Relaxed structures: F-43m CdS(111)A on R-3m Bi2Se3(0001)

4 cells of CdS(111)A on 4 of Bi2Se3(0001), with [1-10] along [1-210]; the film is strained by +0.1% and +0.1% in the plane and −0.1% along its normal. The learned potential PET-MAD placed the film on the substrate, for up to three pairs of terminations. DFT then relaxed up to 6 Å on each side of the interface, with the rest of the substrate held and the rest of the film rigid, and the same atoms of each slab alone.

The strained slab of F-43m CdS(111)A alone (28 Cd and 28 S atoms), relaxed in r2SCAN+rVV10:
56
Lattice="8.2951 0 0 -4.1476 7.1838 0 0 0 34.56" pbc="T T F"
Cd 4.135 2.219 6.588
Cd -1.937 6.064 6.586
Cd 1.926 6.064 6.587
S 1.878 1.296 6.682
S 6.397 1.3 6.681
S -0.005 4.571 6.67
S 4.141 4.782 6.716
Cd 2.037 1.196 9.212
Cd 6.234 1.197 9.211
Cd -0.009 4.738 9.201
Cd 4.137 4.774 9.288
S 2.063 3.577 10.099
S 6.21 3.578 10.099
S -0.012 7.164 10.062
S 4.135 7.168 10.1
Cd 2.058 3.567 12.619
Cd 6.206 3.567 12.619
Cd -0.015 7.159 12.619
Cd 4.132 7.159 12.619
S -0.015 2.37 13.464
S 4.132 2.37 13.464
S -2.089 5.962 13.464
S 2.059 5.962 13.464
Cd -0.015 2.37 16.001
Cd 4.132 2.37 16.001
Cd -2.089 5.962 16.001
Cd 2.059 5.962 16.001
S 2.059 1.173 16.846
S 6.206 1.173 16.846
S -0.015 4.765 16.846
S 4.132 4.765 16.846
Cd 2.059 1.173 19.383
Cd 6.206 1.173 19.383
Cd -0.015 4.765 19.383
Cd 4.132 4.765 19.383
S 2.058 3.567 20.228
S 6.206 3.567 20.228
S -0.015 7.159 20.228
S 4.132 7.159 20.228
Cd 2.058 3.567 22.765
Cd 6.206 3.567 22.765
Cd -0.015 7.159 22.765
Cd 4.132 7.159 22.765
S -0.013 2.373 23.54
S -2.086 5.963 23.547
S 2.058 5.962 23.544
S 4.13 2.369 23.744
Cd -0.023 2.561 26.049
Cd 1.895 5.842 26.051
Cd -1.919 5.882 26.052
Cd 4.12 2.363 26.355
S 1.96 1.127 27.019
S 6.283 1.117 26.985
S 4.14 4.853 26.984
S -0.021 4.761 27.155
Cd 4.109 7.152 27.974

The interface (24 Bi, 28 Cd, 28 S and 36 Se atoms), relaxed in r2SCAN+rVV10:
116
Lattice="8.2951 0 0 -4.1476 7.1838 0 0 0 64" pbc="T T F"
Se 0.008 0.007 6.848
Se 4.156 0.007 6.848
Se -2.066 3.599 6.848
Se 2.082 3.599 6.848
Bi 2.08 1.204 8.386
Bi 6.228 1.204 8.386
Bi 0.006 4.795 8.386
Bi 4.154 4.795 8.386
Se 0.005 2.398 10.323
Se 4.153 2.398 10.323
Se -2.069 5.99 10.323
Se 2.079 5.99 10.323
Bi 0 0 12.242
Bi 4.148 0 12.242
Bi -2.074 3.592 12.242
Bi 2.074 3.592 12.242
Se 2.074 1.197 13.801
Se 6.221 1.197 13.801
Se 0 4.789 13.801
Se 4.148 4.789 13.801
Se 0 2.395 16.547
Se 4.148 2.395 16.547
Se -2.074 5.986 16.547
Se 2.074 5.986 16.547
Bi 0 0 18.106
Bi 4.148 0 18.106
Bi -2.074 3.592 18.106
Bi 2.074 3.592 18.106
Se 2.074 1.197 20.041
Se 6.221 1.197 20.041
Se 0 4.789 20.041
Se 4.148 4.789 20.041
Bi 0 2.395 21.977
Bi 4.148 2.395 21.977
Bi -2.074 5.986 21.977
Bi 2.074 5.986 21.977
Se 0 0 23.536
Se 4.148 0 23.536
Se -2.074 3.592 23.536
Se 2.074 3.592 23.536
Se 2.074 1.197 26.282
Se 6.221 1.197 26.282
Se 0 4.789 26.282
Se 4.148 4.789 26.282
Bi 0 2.395 27.841
Bi 4.148 2.395 27.841
Bi -2.074 5.986 27.841
Bi 2.074 5.986 27.841
Se 4.141 7.041 29.613
Se 2.031 3.689 29.832
Se 0.01 7.178 29.781
Se -2.026 3.657 29.887
Bi -0.127 5.074 31.603
Bi 1.59 1.367 31.745
Bi 6.745 1.345 31.809
Bi 4.097 4.72 31.823
Se 4.152 2.398 33.316
Se -2.204 6.237 33.26
Se 2.139 6.173 33.318
S 1.359 2.899 33.887
Se -1.027 3.126 33.895
Cd 4.969 2.107 35.867
Cd -1.374 5.493 35.877
Cd 2.707 5.616 35.935
Cd 0.904 1.929 36.227
S 3 0.705 36.813
S 6.992 0.836 36.802
S 4.793 4.47 36.802
S 0.698 4.417 36.9
Cd 2.842 0.814 39.348
Cd 6.974 0.818 39.343
Cd 4.907 4.42 39.344
Cd 0.757 4.43 39.409
S -1.316 3.221 40.2
S 2.831 3.221 40.2
S -3.39 6.813 40.2
S 0.758 6.813 40.2
Cd -1.316 3.221 42.737
Cd 2.831 3.221 42.737
Cd -3.39 6.813 42.737
Cd 0.758 6.813 42.737
S 0.758 2.023 43.582
S 4.905 2.023 43.582
S -1.316 5.615 43.582
S 2.831 5.615 43.582
Cd 0.758 2.023 46.119
Cd 4.905 2.023 46.119
Cd -1.316 5.615 46.119
Cd 2.831 5.615 46.119
S 2.831 0.826 46.964
S 6.979 0.826 46.964
S 0.758 4.418 46.964
S 4.905 4.418 46.964
Cd 2.831 0.826 49.501
Cd 6.979 0.826 49.501
Cd 0.758 4.418 49.501
Cd 4.905 4.418 49.501
S -1.316 3.221 50.346
S 2.831 3.221 50.346
S -3.39 6.813 50.346
S 0.758 6.813 50.346
Cd -1.335 3.212 52.889
Cd 2.845 3.212 52.888
Cd -3.393 6.815 52.869
Cd 0.753 6.831 52.888
S 0.756 2.037 53.73
S 4.902 2.023 53.692
S -1.311 5.61 53.727
S 2.818 5.61 53.725
Cd 0.752 1.581 56.22
Cd -1.711 5.844 56.22
Cd 3.22 5.839 56.214
Cd 4.904 2.023 56.257
S 6.933 0.849 57.207
S 2.869 0.858 57.206
S 4.901 4.364 57.212

The strained slab of F-43m CdS(111)A alone (28 Cd and 28 S atoms), relaxed in r2SCAN+rVV10:
56
Lattice="8.2951 0 0 -4.1476 7.1838 0 0 0 36" pbc="T T F"
S -1.307 3.172 6.543
Cd 0.554 2.097 8.023
Cd 5.125 2.098 8.024
Cd -1.304 5.325 8.025
S 2.838 0.773 8.621
Cd 2.839 5.568 9.017
S 6.987 0.785 9.199
S 0.763 4.367 9.196
S 4.919 4.369 9.195
Cd 2.83 0.763 11.307
Cd 6.978 0.77 11.71
Cd 0.752 4.351 11.707
Cd 4.911 4.352 11.704
S -1.316 3.159 12.446
S 2.831 3.159 12.446
S -3.39 6.75 12.446
S 0.758 6.75 12.446
Cd -1.316 3.159 14.983
Cd 2.831 3.159 14.983
Cd -3.39 6.75 14.983
Cd 0.758 6.75 14.983
S 0.758 1.961 15.828
S 4.905 1.961 15.828
S -1.316 5.553 15.828
S 2.831 5.553 15.828
Cd 0.758 1.961 18.365
Cd 4.905 1.961 18.365
Cd -1.316 5.553 18.365
Cd 2.831 5.553 18.365
S 2.831 0.764 19.21
S 6.979 0.764 19.21
S 0.758 4.356 19.21
S 4.905 4.356 19.21
Cd 2.831 0.764 21.747
Cd 6.979 0.764 21.747
Cd 0.758 4.356 21.747
Cd 4.905 4.356 21.747
S -1.316 3.159 22.592
S 2.831 3.159 22.592
S -3.39 6.75 22.592
S 0.758 6.75 22.592
Cd -1.335 3.15 25.135
Cd 2.845 3.15 25.134
Cd -3.393 6.753 25.114
Cd 0.753 6.769 25.134
S 4.902 1.961 25.938
S 0.756 1.975 25.976
S -1.311 5.548 25.973
S 2.818 5.548 25.971
Cd 0.752 1.519 28.466
Cd 4.904 1.961 28.503
Cd -1.711 5.782 28.466
Cd 3.22 5.777 28.46
S 2.869 0.795 29.452
S 6.933 0.787 29.453
S 4.901 4.302 29.457
